Relaxed point defects in Ca2Au6Sb (P-3)

Each is one defect in a periodic cell, named by the atoms that it adds and removes. Nearby atoms may have rearranged, and its site needn't be the most stable one. Unless it was free, the lattice is the bulk crystal's, which may come from another functional.

One Ca vacancy (Au36Ca11Sb6), relaxed in r2SCAN:
53
Lattice="-10.9407 0 0 5.4703 -9.4749 0 16.411 -9.4749 11.2291" pbc="T T T"
Sb 5.446 -9.458 0.023
Sb -5.508 -3.28 0.51
Ca -2.013 -2.966 0.936
Ca -1.87 -9.784 0.959
Au 1.005 -10.528 1.699
Au 3.366 -9.087 1.845
Au -4.122 -7.874 1.839
Au 0.901 -7.767 1.809
Au -1.687 -6.508 1.831
Au -4.038 -5.1 1.847
Au 0.628 -4.774 1.784
Au 3.094 -3.535 1.821
Au 0.802 -1.98 1.797
Au 9.973 -11.256 3.739
Au 4.201 -11.085 3.723
Au 4.731 -7.507 3.709
Au 2.387 -6.094 3.657
Au 1.714 -12.418 3.773
Au 7.54 -9.843 3.755
Au -1.011 -8.489 3.848
Au 4.797 -4.727 3.788
Au -1.39 -4.368 3.813
Ca 7.051 -12.737 4.642
Ca 1.857 -9.253 4.623
Ca 7.499 -6.51 4.684
Sb 0.044 -6.309 5.073
Sb 5.482 -9.455 5.601
Sb 10.948 -12.649 6.085
Ca 3.881 -6.253 6.497
Ca 3.459 -12.449 6.553
Ca 9.059 -9.763 6.573
Au 12.333 -14.571 7.416
Au 6.141 -14.226 7.408
Au 8.57 -12.882 7.388
Au 3.386 -9.168 7.407
Au 0.96 -7.727 7.394
Au 9.254 -6.491 7.444
Au 6.238 -11.416 7.467
Au 11.917 -10.494 7.454
Au 6.808 -7.859 7.475
Au 10.172 -17.004 9.325
Au 7.844 -15.572 9.339
Au 10.227 -14.193 9.356
Au 15.019 -13.852 9.412
Au 12.627 -12.469 9.421
Au 9.935 -11.272 9.407
Au 15.1 -11.092 9.356
Au 7.525 -9.807 9.411
Au 9.95 -8.5 9.418
Ca 12.899 -15.942 10.313
Ca 7.087 -12.76 10.271
Ca 12.868 -9.142 10.269
Sb 16.425 -15.791 10.691
